Relaxed structures: Pnma Pd3B(001) on Fm-3m TaN(100)

2 cells of Pd3B(001) on 9 of TaN(100), with [1-10] along [011]; the film is strained by +4.9% and −0.8% in the plane and −1.9% along its normal. The learned potential PET-MAD placed the film on the substrate, for up to three pairs of terminations. DFT then relaxed up to 6 Å on each side of the interface, with the rest of the substrate held and the rest of the film rigid, and the same atoms of each slab alone.

The interface (20 B, 54 N, 60 Pd and 54 Ta atoms), relaxed in r2SCAN+rVV10:
188
Lattice="-9.3095 0 0 -3.1032 -9.3095 0 0 0 38.4" pbc="T T F"
N -9.587 -6.307 7.337
N -6.484 -6.307 7.337
N -3.381 -6.307 7.337
N -9.587 -3.204 7.337
N -6.484 -3.204 7.337
N -3.381 -3.204 7.337
N -6.484 -0.101 7.337
N -3.381 -0.101 7.337
N -0.277 -0.101 7.337
Ta -11.14 -7.862 7.698
Ta -8.037 -7.862 7.698
Ta -4.934 -7.862 7.698
Ta -8.037 -4.759 7.698
Ta -4.934 -4.759 7.698
Ta -1.831 -4.759 7.698
Ta -8.037 -1.655 7.698
Ta -4.934 -1.655 7.698
Ta -1.831 -1.655 7.698
Ta -9.547 -6.285 9.623
Ta -6.444 -6.285 9.623
Ta -3.341 -6.285 9.623
Ta -9.547 -3.182 9.623
Ta -6.444 -3.182 9.623
Ta -3.341 -3.182 9.623
Ta -6.444 -0.079 9.623
Ta -3.341 -0.079 9.623
Ta -0.238 -0.079 9.623
N -11.098 -7.833 9.874
N -7.995 -7.833 9.874
N -4.892 -7.833 9.874
N -7.995 -4.73 9.874
N -4.892 -4.73 9.874
N -1.789 -4.73 9.874
N -7.995 -1.627 9.874
N -4.892 -1.627 9.874
N -1.789 -1.627 9.874
N -9.61 -6.299 11.878
N -6.507 -6.299 11.878
N -3.404 -6.299 11.878
N -9.61 -3.196 11.878
N -6.507 -3.196 11.878
N -3.404 -3.196 11.878
N -6.507 -0.093 11.878
N -3.404 -0.093 11.878
N -0.301 -0.093 11.878
Ta -11.154 -7.848 12.089
Ta -8.05 -7.848 12.089
Ta -4.947 -7.848 12.089
Ta -8.05 -4.745 12.089
Ta -4.947 -4.745 12.089
Ta -1.844 -4.745 12.089
Ta -8.05 -1.641 12.089
Ta -4.947 -1.641 12.089
Ta -1.844 -1.641 12.089
Ta -3.512 -6.358 14.087
Ta -6.358 -6.32 14.109
Ta -9.599 -3.293 14.055
Ta -6.495 -3.211 14.109
Ta -3.453 -0.248 14.086
Ta -6.54 -0.066 14.072
Ta -3.247 -9.295 14.159
Ta -9.514 -6.177 14.159
N -1.959 -4.787 14.223
Ta -3.361 -3.076 14.172
N -1.675 -1.592 14.215
N -5.011 -8.041 14.257
N -8.004 -7.84 14.252
N -11.052 -7.679 14.269
N -7.901 -4.772 14.314
N -4.891 -4.657 14.31
N -8.069 -1.679 14.284
N -5.068 -1.668 14.372
N -9.617 -3.07 16.246
N -3.272 -6.139 16.305
N -6.46 -3.223 16.342
N -3.283 -0.02 16.305
Ta -11.288 -7.815 16.443
Ta -4.812 -7.731 16.425
N -6.56 -6.338 16.423
Ta -1.623 -4.724 16.394
N -3.371 -3.263 16.431
Ta -1.936 -1.61 16.379
N -6.597 -0.134 16.363
N -0.272 -0.128 16.385
Ta -8.066 -8.05 16.457
N -9.555 -6.39 16.45
Ta -4.941 -4.859 16.54
Ta -8.125 -4.692 16.495
Ta -8.003 -1.75 16.489
Ta -4.892 -1.595 16.59
N -1.664 -1.615 18.44
N -4.945 -7.981 18.485
N -11.195 -7.939 18.545
Ta -3.371 -6.406 18.54
N -1.837 -4.756 18.479
Ta -9.53 -3.256 18.491
N -8.081 -7.864 18.575
N -7.943 -4.755 18.608
N -5.045 -4.631 18.6
N -5.297 -1.892 18.631
N -8.062 -1.676 18.626
Ta -3.407 -0.209 18.594
Ta -6.526 -0.059 18.616
Ta -6.584 -6.352 18.693
Ta -3.467 -3.005 18.694
Ta -9.541 -6.285 19.054
Ta -0.383 -0.064 19.247
Ta -6.567 -3.295 19.378
B -3.193 -1.423 20.638
Pd -4.997 -5.598 20.827
Pd -2.214 -5.637 21.007
Pd -8.025 -1.161 20.972
Pd -5.19 -0.909 20.966
Pd -5.97 -8.669 21.071
Pd -9.147 -3.934 21.095
B -9.515 -5.991 21.314
Pd -9.836 -8.012 21.482
Pd -7.524 -6.382 21.465
Pd -3.609 -3.251 21.517
Pd -3.357 -8.159 21.557
Pd -1.344 -1.627 21.561
Pd -6.488 -3.429 21.834
B -7.841 -8.461 22.182
B -1.654 -3.724 22.196
B -5.454 -5.103 22.844
B -8.504 -0.371 22.858
Pd -5.614 -7.217 23.326
Pd -9.877 -5.43 23.309
Pd -3.619 -0.817 23.286
Pd -3.458 -5.571 23.353
Pd -8.729 -2.544 23.405
Pd -6.505 -0.911 23.361
Pd -11.182 -7.897 24.009
Pd -7.199 -4.931 24.032
Pd -0.968 -0.227 24.003
Pd -8.279 -7.742 24.094
Pd -4.96 -3.277 24.063
Pd -2.088 -3.095 24.121
B -3.885 -7.403 24.556
B -6.962 -2.738 24.553
B -3.156 -1.448 25.224
B -9.364 -6.13 25.268
Pd -4.962 -5.764 25.65
Pd -6.075 -8.585 25.713
Pd -2.071 -5.598 25.726
Pd -9.176 -3.947 25.742
Pd -8.053 -1.093 25.657
Pd -5.161 -0.928 25.726
Pd -9.82 -7.913 26.419
Pd -7.626 -6.254 26.415
Pd -3.613 -3.258 26.419
Pd -1.42 -1.599 26.415
Pd -3.405 -8.088 26.491
Pd -6.509 -3.433 26.491
B -7.822 -8.43 26.893
B -1.615 -3.775 26.893
B -5.406 -5.052 27.595
B -8.509 -0.398 27.595
Pd -9.842 -5.401 28.044
Pd -3.636 -0.746 28.044
Pd -5.61 -7.216 28.096
Pd -3.417 -5.546 28.1
Pd -8.713 -2.561 28.096
Pd -6.52 -0.892 28.1
Pd -11.209 -7.871 28.77
Pd -8.303 -7.705 28.844
Pd -7.161 -4.885 28.763
Pd -5.002 -3.217 28.77
Pd -2.096 -3.05 28.844
Pd -0.955 -0.23 28.763
B -3.9 -7.314 29.362
B -7.003 -2.66 29.362
B -9.407 -6.026 30.01
B -3.2 -1.371 30.01
Pd -4.932 -5.776 30.407
Pd -8.035 -1.122 30.407
Pd -6.025 -8.579 30.527
Pd -9.128 -3.924 30.527
Pd -2.099 -5.574 30.573
Pd -5.202 -0.919 30.573
B -7.941 -8.257 30.994
B -1.735 -3.602 30.994
Pd -3.383 -8.117 31.145
Pd -9.905 -7.867 31.136
Pd -7.61 -6.226 31.113
Pd -6.487 -3.462 31.145
Pd -3.699 -3.212 31.136
Pd -1.404 -1.571 31.113

The slab of Fm-3m TaN(100) alone (54 N and 54 Ta atoms), relaxed in r2SCAN+rVV10:
108
Lattice="-9.3095 0 0 -3.1032 -9.3095 0 0 0 25.6" pbc="T T F"
N -9.587 -6.307 7.025
N -6.484 -6.307 7.025
N -3.381 -6.307 7.025
N -9.587 -3.204 7.025
N -6.484 -3.204 7.025
N -3.381 -3.204 7.025
N -6.484 -0.101 7.025
N -3.381 -0.101 7.025
N -0.277 -0.101 7.025
Ta -11.14 -7.862 7.386
Ta -8.037 -7.862 7.386
Ta -4.934 -7.862 7.386
Ta -8.037 -4.759 7.386
Ta -4.934 -4.759 7.386
Ta -1.831 -4.759 7.386
Ta -8.037 -1.655 7.386
Ta -4.934 -1.655 7.386
Ta -1.831 -1.655 7.386
Ta -9.547 -6.285 9.311
Ta -6.444 -6.285 9.311
Ta -3.341 -6.285 9.311
Ta -9.547 -3.182 9.311
Ta -6.444 -3.182 9.311
Ta -3.341 -3.182 9.311
Ta -6.444 -0.079 9.311
Ta -3.341 -0.079 9.311
Ta -0.238 -0.079 9.311
N -11.098 -7.833 9.562
N -7.995 -7.833 9.562
N -4.892 -7.833 9.562
N -7.995 -4.73 9.562
N -4.892 -4.73 9.562
N -1.789 -4.73 9.562
N -7.995 -1.627 9.562
N -4.892 -1.627 9.562
N -1.789 -1.627 9.562
N -9.61 -6.299 11.566
N -6.507 -6.299 11.566
N -3.404 -6.299 11.566
N -9.61 -3.196 11.566
N -6.507 -3.196 11.566
N -3.404 -3.196 11.566
N -6.507 -0.093 11.566
N -3.404 -0.093 11.566
N -0.301 -0.093 11.566
Ta -11.154 -7.848 11.777
Ta -8.05 -7.848 11.777
Ta -4.947 -7.848 11.777
Ta -8.05 -4.745 11.777
Ta -4.947 -4.745 11.777
Ta -1.844 -4.745 11.777
Ta -8.05 -1.641 11.777
Ta -4.947 -1.641 11.777
Ta -1.844 -1.641 11.777
Ta -9.305 -9.206 13.746
Ta -6.213 -9.195 13.745
Ta -3.09 -9.207 13.745
Ta -9.308 -6.1 13.745
Ta -6.195 -6.105 13.745
Ta -3.108 -6.092 13.746
Ta -9.312 -2.994 13.746
Ta -6.211 -2.992 13.745
Ta -3.088 -3.001 13.745
N -10.867 -7.652 14.017
N -4.651 -7.661 14.018
N -7.763 -7.649 14.02
N -7.761 -4.554 14.016
N -1.549 -4.554 14.023
N -4.662 -4.544 14.018
N -4.653 -1.455 14.017
N -7.758 -1.448 14.024
N -1.559 -1.441 14.017
N -9.394 -9.27 16.011
N -6.31 -9.277 16.008
N -3.19 -9.282 16.006
N -9.405 -6.181 16.005
N -6.287 -6.17 16.008
N -3.2 -6.169 16.011
N -9.4 -3.063 16.014
N -6.307 -3.077 16.006
N -3.184 -3.071 16.008
Ta -10.959 -7.719 16.223
Ta -7.845 -7.71 16.228
Ta -4.743 -7.729 16.225
Ta -7.854 -4.626 16.223
Ta -4.745 -4.603 16.226
Ta -1.634 -4.621 16.229
Ta -7.839 -1.512 16.231
Ta -4.748 -1.526 16.223
Ta -1.647 -1.502 16.224
Ta -9.297 -9.186 18.144
Ta -6.19 -9.186 18.144
Ta -3.083 -9.192 18.145
Ta -9.294 -6.082 18.144
Ta -6.192 -6.087 18.144
Ta -3.09 -6.081 18.145
Ta -9.299 -2.977 18.147
Ta -6.194 -2.976 18.145
Ta -3.087 -2.988 18.145
N -10.864 -7.644 18.532
N -7.758 -7.645 18.536
N -4.652 -7.645 18.532
N -7.759 -4.54 18.53
N -4.658 -4.542 18.535
N -1.549 -4.541 18.541
N -7.756 -1.438 18.543
N -4.652 -1.438 18.53
N -1.554 -1.439 18.535

The strained slab of Pnma Pd3B(001) alone (20 B and 60 Pd atoms), relaxed in r2SCAN+rVV10:
80
Lattice="-9.3095 0 0 -3.1032 -9.3095 0 0 0 24" pbc="T T F"
Pd -4.976 -5.673 6.937
Pd -2.186 -5.426 6.949
Pd -8.079 -1.019 6.937
Pd -5.29 -0.771 6.949
Pd -6.074 -8.439 6.973
Pd -9.177 -3.784 6.974
B -9.529 -5.815 7.072
B -3.323 -1.16 7.072
Pd -9.889 -7.786 7.527
Pd -3.683 -3.131 7.527
Pd -7.61 -6.153 7.56
Pd -1.404 -1.498 7.561
Pd -3.413 -7.98 7.672
Pd -6.516 -3.325 7.672
B -7.873 -8.27 8.038
B -1.666 -3.615 8.038
B -5.486 -4.877 8.709
B -8.589 -0.222 8.709
Pd -9.88 -5.281 9.222
Pd -3.674 -0.626 9.222
Pd -5.637 -7.11 9.321
Pd -3.486 -5.435 9.312
Pd -8.74 -2.455 9.321
Pd -6.589 -0.78 9.311
Pd -11.212 -7.764 9.968
Pd -8.32 -7.623 10.011
Pd -7.19 -4.785 9.963
Pd -5.005 -3.109 9.968
Pd -2.113 -2.969 10.01
Pd -0.983 -0.131 9.963
B -3.896 -7.261 10.495
B -6.998 -2.604 10.496
B -9.402 -6.006 11.159
B -3.196 -1.352 11.159
Pd -4.992 -5.646 11.602
Pd -8.095 -0.991 11.602
Pd -6.108 -8.482 11.664
Pd -2.097 -5.476 11.654
Pd -9.211 -3.827 11.664
Pd -5.2 -0.822 11.654
Pd -9.855 -7.805 12.347
Pd -7.662 -6.147 12.343
Pd -3.649 -3.15 12.347
Pd -1.456 -1.492 12.343
Pd -3.441 -7.98 12.419
Pd -6.544 -3.325 12.419
B -7.857 -8.323 12.821
B -1.651 -3.668 12.821
B -5.442 -4.945 13.524
B -8.545 -0.29 13.524
Pd -5.646 -7.108 14.024
Pd -3.452 -5.439 14.029
Pd -9.878 -5.293 13.973
Pd -8.749 -2.453 14.024
Pd -6.555 -0.784 14.029
Pd -3.672 -0.638 13.973
Pd -11.244 -7.764 14.699
Pd -7.196 -4.777 14.691
Pd -5.038 -3.109 14.699
Pd -0.99 -0.122 14.691
Pd -8.338 -7.597 14.772
Pd -2.132 -2.942 14.772
B -3.936 -7.207 15.291
B -7.039 -2.552 15.291
B -9.442 -5.918 15.938
B -3.236 -1.263 15.938
Pd -4.968 -5.669 16.336
Pd -8.071 -1.014 16.336
Pd -6.061 -8.471 16.455
Pd -2.134 -5.466 16.501
Pd -9.164 -3.817 16.455
Pd -5.237 -0.811 16.501
B -7.977 -8.149 16.923
B -1.771 -3.495 16.923
Pd -7.646 -6.119 17.041
Pd -1.439 -1.464 17.041
Pd -3.419 -8.009 17.073
Pd -9.941 -7.759 17.065
Pd -6.522 -3.355 17.073
Pd -3.734 -3.104 17.065
